Relaxed structures: CsCuC2

In CsCuC2, one C atom in 16 was replaced by N or P. All runs used one cell of 32 atoms, in which the atoms and the lattice relaxed.

CsCuC2 (P42/mmc), relaxed in GAM (VASP):
{"group": "P4_2/mmc", "cell": {"a": 5.002, "c": 9.432}, "sites": [["C", "4k", 0.1257, 0.5, 0.5], ["Cs", "2e", 0, 0, 0.25], ["Cu", "2b", 0.5, 0.5, 0]]}

CsCuC2 (P42/mmc), relaxed in r2SCAN+D3(BJ)-ATM (our DFT code):
{"group": "P4_2/mmc", "cell": {"a": 4.9, "c": 9.168}, "sites": [["C", "4k", 0.1272, 0.5, 0.5], ["Cs", "2e", 0, 0, 0.25], ["Cu", "2b", 0.5, 0.5, 0]]}

N substituting for C in CsCuC2 (P42/mmc), 1 in 16, spin-polarized, relaxed in r2SCAN (our DFT code):
32
Lattice="0 9.8059 0 -9.7233 0 0 4.8617 4.903 9.2952" pbc="T T T"
C -7.276 0.624 0.005
C -2.412 0.624 0.012
Cu -7.278 2.451 0.017
Cu -2.41 2.451 0.027
C -7.276 4.279 0.005
C -2.412 4.279 0.012
Cs -4.848 4.918 2.339
Cs 0.02 4.955 2.295
Cs -4.848 9.791 2.339
Cs 0.02 9.754 2.295
C -5.571 2.451 4.648
C -4.316 2.451 4.648
Cu -2.482 2.451 4.648
C -0.664 2.451 4.648
N 0.528 2.451 4.648
Cu 2.338 2.451 4.648
Cu -7.277 7.354 4.648
C -5.469 7.354 4.648
C -4.224 7.354 4.648
Cu -2.416 7.354 4.648
C -0.608 7.354 4.648
C 0.638 7.354 4.648
Cs -4.848 4.918 6.956
Cs 0.02 4.955 7
Cs -4.848 9.791 6.956
Cs 0.02 9.754 7
C -2.412 10.43 9.283
C 2.448 10.43 9.29
Cu -2.41 12.257 9.268
Cu 2.446 12.257 9.278
C -2.412 14.085 9.283
C 2.448 14.085 9.29

N substituting for C in CsCuC2 (P42/mmc), 1 in 16, spin-polarized, relaxed in PBEsol (our DFT code):
32
Lattice="0 9.7897 0 -9.7059 0 0 4.853 4.8949 9.0672" pbc="T T T"
C -7.276 0.627 0.019
C -2.421 0.627 0.003
Cu -7.279 2.447 0.035
Cu -2.418 2.447 0.02
C -7.276 4.268 0.019
C -2.421 4.268 0.003
Cs -0.001 4.962 2.232
Cs -0.001 9.723 2.232
Cs -4.841 4.91 2.284
Cs -4.841 9.774 2.284
C -5.51 2.447 4.534
C -4.248 2.447 4.534
Cu -2.421 2.447 4.534
C -0.608 2.447 4.534
N 0.591 2.447 4.534
Cu 2.387 2.447 4.534
Cu -7.278 7.342 4.534
C -5.478 7.342 4.534
C -4.226 7.342 4.534
Cu -2.425 7.342 4.534
C -0.625 7.342 4.534
C 0.627 7.342 4.534
Cs -4.841 4.91 6.783
Cs -0.001 4.962 6.835
Cs -0.001 9.723 6.835
Cs -4.841 9.774 6.783
C 2.43 10.417 9.048
Cu -2.418 12.237 9.047
Cu 2.427 12.237 9.033
C 2.43 14.057 9.048
C -2.421 10.417 9.064
C -2.421 14.058 9.064

N substituting for C in CsCuC2 (P42/mmc), 1 in 16, spin-polarized, relaxed in GAM (VASP) (doubtful):
32
Lattice="0 10 0 -9.9314 0 0 4.9657 5 9.4568" pbc="T T T"
C -7.437 0.63 0.013
C -2.466 0.629 0.005
Cu -7.441 2.5 0.027
Cu -2.462 2.5 0.021
C -7.437 4.37 0.013
C -2.466 4.371 0.005
Cs 0.011 5.067 2.322
Cs 0.011 9.933 2.322
Cs -4.95 5.016 2.38
Cs -4.95 9.984 2.38
C -5.667 2.5 4.728
C -4.404 2.5 4.728
Cu -2.531 2.5 4.728
C -0.663 2.5 4.728
N 0.537 2.5 4.728
Cu 2.412 2.5 4.728
Cu -7.431 7.5 4.728
C -5.577 7.5 4.728
C -4.32 7.5 4.728
Cu -2.466 7.5 4.728
C -0.611 7.5 4.728
C 0.646 7.5 4.728
Cs -4.95 5.016 7.077
Cs 0.011 5.067 7.135
Cs 0.011 9.933 7.135
Cs -4.95 9.984 7.077
C 2.495 10.63 9.444
Cu -2.462 12.5 9.435
Cu 2.49 12.5 9.43
C 2.495 14.37 9.444
C -2.466 10.629 9.451
C -2.466 14.371 9.451

N substituting for C in CsCuC2 (P42/mmc), 1 in 16, spin-polarized, relaxed in r2SCAN+D3(BJ)-ATM (our DFT code):
32
Lattice="0 9.7934 0 -9.711 0 0 4.8555 4.8967 9.1602" pbc="T T T"
C -7.266 0.624 0.005
C -2.408 0.623 0.013
Cu -7.268 2.448 0.018
Cu -2.406 2.448 0.029
C -7.266 4.273 0.005
C -2.408 4.273 0.013
Cs -4.842 4.912 2.305
Cs 0.022 4.945 2.266
Cs 0.022 9.745 2.266
Cs -4.842 9.779 2.305
C -5.569 2.448 4.58
C -4.314 2.448 4.58
Cu -2.483 2.448 4.58
C -0.669 2.448 4.58
N 0.524 2.448 4.58
Cu 2.331 2.448 4.58
Cu -7.265 7.345 4.58
C -5.46 7.345 4.58
C -4.216 7.345 4.58
Cu -2.41 7.345 4.58
C -0.604 7.345 4.58
C 0.641 7.345 4.58
Cs -4.842 4.912 6.855
Cs 0.022 4.945 6.894
Cs 0.022 9.745 6.894
Cs -4.842 9.779 6.855
C -2.408 10.417 9.147
Cu -2.406 12.242 9.131
Cu 2.443 12.242 9.142
C -2.408 14.067 9.147
C 2.445 10.417 9.155
C 2.445 14.067 9.155

P substituting for C in CsCuC2 (P42/mmc), 1 in 16, spin-polarized, relaxed in r2SCAN (our DFT code):
32
Lattice="-0.4569 9.8057 0.0044 -9.8923 0.4694 0.103 4.6259 4.672 9.2793" pbc="T T T"
C -7.652 0.98 0.139
Cu -7.687 2.812 0.148
C -7.715 4.643 0.14
C -7.754 5.889 0.123
Cu -7.905 7.715 0.108
C -8.062 9.54 0.125
Cs -0.408 5.225 2.249
Cs -5.444 9.74 2.287
Cs -0.563 10.034 2.426
Cs -5.252 4.934 2.451
C -5.725 12.016 4.623
C -4.488 12.145 4.647
Cu -2.236 2.564 4.685
C -0.466 2.759 4.742
Cu 1.966 7.242 4.655
C -6.081 7.506 4.737
C -4.831 7.455 4.727
Cu -2.979 7.484 4.701
C -1.126 7.515 4.677
C 0.124 7.468 4.671
Cu -7.531 12.206 4.681
P 1.106 3.155 4.866
Cs -5.408 4.91 6.967
Cs -0.701 9.982 6.987
Cs -5.564 9.818 7.113
Cs -0.546 5.297 7.159
C 2.085 5.439 9.295
Cu 1.943 7.265 9.304
C 1.789 9.09 9.285
C 1.739 10.336 9.271
Cu 1.699 12.167 9.271
C 1.667 13.998 9.285

P substituting for C in CsCuC2 (P42/mmc), 1 in 16, spin-polarized, relaxed in PBEsol (our DFT code):
32
Lattice="-0.4828 9.7857 0.0048 -9.8623 0.4961 0.1013 4.5975 4.6494 9.0598" pbc="T T T"
C -7.625 1.004 0.143
Cu -7.663 2.827 0.147
C -7.696 4.65 0.133
C -7.743 5.904 0.115
Cu -7.897 7.721 0.105
C -8.055 9.537 0.127
Cs -0.416 5.222 2.19
Cs -5.458 9.732 2.246
Cs -5.24 4.935 2.385
Cs -0.59 10.011 2.369
Cu 1.941 7.201 4.548
C -5.765 12.012 4.521
C -4.52 12.127 4.534
Cu -2.246 2.555 4.563
C -0.484 2.755 4.621
C -4.83 7.437 4.615
C 0.111 7.444 4.562
C -6.087 7.489 4.627
Cu -2.988 7.471 4.59
C -1.145 7.502 4.569
Cu -7.558 12.236 4.597
P 1.082 3.184 4.75
Cs -5.397 4.921 6.817
Cs -0.719 9.974 6.815
Cs -5.572 9.802 6.939
Cs -0.558 5.293 6.995
C 1.707 10.312 9.045
Cu 1.66 12.134 9.045
C 2.057 5.424 9.078
Cu 1.915 7.242 9.086
C 1.763 9.059 9.062
C 1.62 13.957 9.065

P substituting for C in CsCuC2 (P42/mmc), 1 in 16, spin-polarized, relaxed in GAM (VASP):
32
Lattice="-0.2994 10.0108 0.0041 -10.1304 0.3093 0.0791 4.8454 4.8538 9.4284" pbc="T T T"
Cu -2.674 2.607 0.022
C -7.774 0.872 0.115
Cu -7.792 2.747 0.127
C -7.799 4.622 0.118
C -7.824 5.88 0.101
Cu -7.924 7.753 0.087
C -8.035 9.625 0.101
Cs -0.296 5.311 2.286
Cs -5.383 9.919 2.344
Cs -0.385 10.176 2.422
Cs -5.266 4.991 2.454
Cu -2.36 2.582 4.742
Cu 2.16 7.447 4.73
C -1.002 7.648 4.747
C 0.261 7.62 4.741
C -5.738 12.255 4.699
C -4.493 12.398 4.716
C -0.547 2.723 4.788
C -4.808 7.542 4.782
C -6.07 7.583 4.793
Cu -2.905 7.591 4.763
Cu -7.589 12.322 4.75
P 1.024 3.108 4.91
Cs -5.396 4.972 7.084
Cs -0.484 10.139 7.115
Cs -5.463 9.969 7.186
Cs -0.411 5.379 7.255
C 2.259 5.588 9.443
C 2.069 9.333 9.432
C 2.028 10.591 9.417
Cu 1.999 12.466 9.414
C 1.983 14.341 9.431

P substituting for C in CsCuC2 (P42/mmc), 1 in 16, spin-polarized, relaxed in r2SCAN+D3(BJ)-ATM (our DFT code):
32
Lattice="-0.4885 9.79 0.0036 -9.8668 0.5018 0.0985 4.6002 4.6476 9.1418" pbc="T T T"
C -7.645 1.003 0.143
C -7.711 4.659 0.145
C -7.75 5.905 0.126
Cu -7.914 7.726 0.107
C -8.085 9.547 0.125
Cu -7.681 2.831 0.153
Cs -0.433 5.218 2.213
Cs -5.463 9.726 2.238
Cs -5.255 4.933 2.421
Cs -0.607 10.032 2.398
C -5.737 11.995 4.545
Cu -2.22 2.584 4.614
Cu 1.934 7.223 4.587
Cu -2.997 7.481 4.63
C -1.15 7.511 4.606
C 0.099 7.463 4.601
C -4.502 12.136 4.571
Cu -7.543 12.191 4.611
C -0.451 2.783 4.675
C -6.093 7.507 4.665
C -4.845 7.453 4.656
P 1.126 3.161 4.796
Cs -5.399 4.905 6.851
Cs -0.742 9.979 6.875
Cs -5.583 9.812 7.013
Cs -0.563 5.296 7.059
C 2.072 5.422 9.148
C 1.743 9.065 9.141
C 1.691 10.31 9.125
Cu 1.654 12.138 9.122
C 1.623 13.967 9.134
Cu 1.913 7.244 9.161

P substituting for C in CsCuC2 (P42/mmc), 1 in 16, spin-polarized, relaxed in HSE06 (our DFT code):
32
Lattice="-0.3636 9.9089 0.0047 -10.0182 0.3744 0.1079 4.7305 4.7703 9.3615" pbc="T T T"
C -2.571 0.741 0.027
Cu -2.674 2.597 0.03
C -7.712 0.913 0.134
Cu -7.738 2.772 0.142
C -7.755 4.63 0.132
C -7.789 5.872 0.118
Cu -7.907 7.727 0.107
C -8.033 9.581 0.123
Cs -0.333 5.274 2.272
Cs -5.403 9.827 2.333
Cs -0.448 10.11 2.431
Cs -5.248 4.96 2.453
Cu 2.063 7.343 4.698
Cu -2.945 7.534 4.746
C 0.185 7.542 4.715
C -1.061 7.579 4.723
C -5.727 12.132 4.666
C -4.494 12.236 4.691
Cu -7.553 12.319 4.718
Cu -2.674 12.422 4.735
C -0.514 2.688 4.777
C -6.075 7.536 4.784
C -4.83 7.491 4.771
P 1.028 3.166 4.905
Cs -5.427 4.946 7.062
Cs -0.577 10.053 7.071
Cs -0.49 5.327 7.212
Cs -5.514 9.896 7.159
C 1.943 9.222 9.374
C 1.898 10.463 9.366
Cu 1.86 12.321 9.369
C 1.83 14.179 9.383
